Relaxed structures: Fm-3m Yb(111) on I4/mmm Ca4P2O(001)

5 cells of Yb(111) on 3 of Ca4P2O(001), with [1-21] along [1-10]; the film is strained by +0.6% and −3.2% in the plane and +0.4% along its normal. The learned potential PET-MAD placed the film on the substrate, for up to three pairs of terminations. DFT then relaxed up to 6 Å on each side of the interface, with the rest of the substrate held and the rest of the film rigid, and the same atoms of each slab alone.

The interface (Ca36O9P18Yb20), relaxed in r2SCAN+rVV10:
83
Lattice="4.4829 4.4829 0 -8.9659 4.4829 0 0 0 48" pbc="T T F"
Ca 0.002 0.005 7.191
Ca -4.48 4.488 7.191
Ca 0.002 4.488 7.191
P -2.247 2.239 7.64
P 2.236 2.239 7.64
P -2.247 6.722 7.64
Ca -0.003 2.241 9.704
Ca -6.727 4.482 9.702
O -4.484 4.481 9.661
Ca -2.244 4.482 9.702
O -0.001 4.481 9.661
Ca 2.239 4.482 9.702
O 4.482 4.481 9.661
Ca -4.486 6.724 9.704
Ca -0.003 6.724 9.704
P -2.241 2.241 11.761
P 2.242 2.242 11.761
P -2.242 6.724 11.761
Ca 0 0 12.32
Ca -4.483 4.483 12.32
Ca 0 4.483 12.32
Ca -2.241 2.241 14.624
Ca 2.242 2.242 14.624
Ca -2.242 6.724 14.624
P 0 0 15.183
P -4.483 4.483 15.183
P 0 4.483 15.183
Ca -4.483 2.241 17.224
O -2.241 2.241 17.224
Ca 0 2.241 17.224
O 2.242 2.242 17.224
Ca -6.724 4.483 17.224
Ca -2.241 4.483 17.224
Ca 2.241 4.483 17.224
Ca -4.483 6.724 17.224
O -2.242 6.724 17.224
P 0 0 19.265
P -4.483 4.483 19.265
P 0 4.483 19.265
Ca -2.241 2.241 19.825
Ca 2.242 2.242 19.825
Ca -2.242 6.724 19.825
Ca 0 0 22.128
Ca -4.483 4.483 22.128
Ca 0 4.483 22.128
P -2.241 2.241 22.688
P 2.242 2.242 22.688
P -2.242 6.724 22.688
O 0.001 0.012 24.745
Ca 0.004 2.249 24.733
Ca -6.728 4.487 24.716
O -4.481 4.485 24.726
Ca -2.231 4.49 24.74
O 0.012 4.484 24.746
Ca 2.249 4.488 24.735
Ca -4.476 6.735 24.74
Ca 0.004 6.721 24.718
P -2.254 2.28 26.816
P -6.685 6.713 26.817
P -2.243 6.724 26.779
Ca -4.507 4.46 27.186
Ca -0.005 0.062 27.313
Ca 0.062 4.474 27.314
Yb -2.618 3.024 29.725
Yb -5.935 6.351 29.73
Yb -2.131 6.829 29.691
Yb -0.158 0.696 30.781
Yb 0.694 4.32 30.785
Yb -4.948 4.011 32.655
Yb -1.429 4.961 33.173
Yb -3.995 7.531 33.169
Yb -2.199 1.485 33.295
Yb 1.494 2.277 33.296
Yb -0.594 2.97 36.075
Yb 2.992 3.867 36.075
Yb -6.87 4.763 36.075
Yb -3.284 5.66 36.075
Yb 0.303 6.557 36.075
Yb 0.052 0.92 39.246
Yb -2.638 3.61 39.246
Yb 0.949 4.506 39.246
Yb -5.327 6.3 39.246
Yb -1.741 7.196 39.246

The strained slab of Fm-3m Yb(111) alone (Yb20), relaxed in r2SCAN+rVV10:
20
Lattice="4.4829 4.4829 0 -8.9659 4.4829 0 0 0 23.04" pbc="T T F"
Yb 0.157 1.084 7.282
Yb -2.533 3.774 7.282
Yb 1.054 4.67 7.283
Yb -5.222 6.463 7.282
Yb -1.636 7.36 7.283
Yb -1.85 1.753 10.183
Yb 1.736 2.65 10.183
Yb -4.54 4.443 10.183
Yb -0.953 5.34 10.183
Yb -3.643 8.029 10.183
Yb -3.843 2.424 13.137
Yb -0.257 3.32 13.137
Yb 3.33 4.217 13.137
Yb -6.533 5.113 13.137
Yb -2.946 6.01 13.137
Yb 0.389 1.27 16.308
Yb -5.887 3.063 16.308
Yb -2.3 3.96 16.308
Yb 1.286 4.856 16.308
Yb -4.99 6.649 16.308
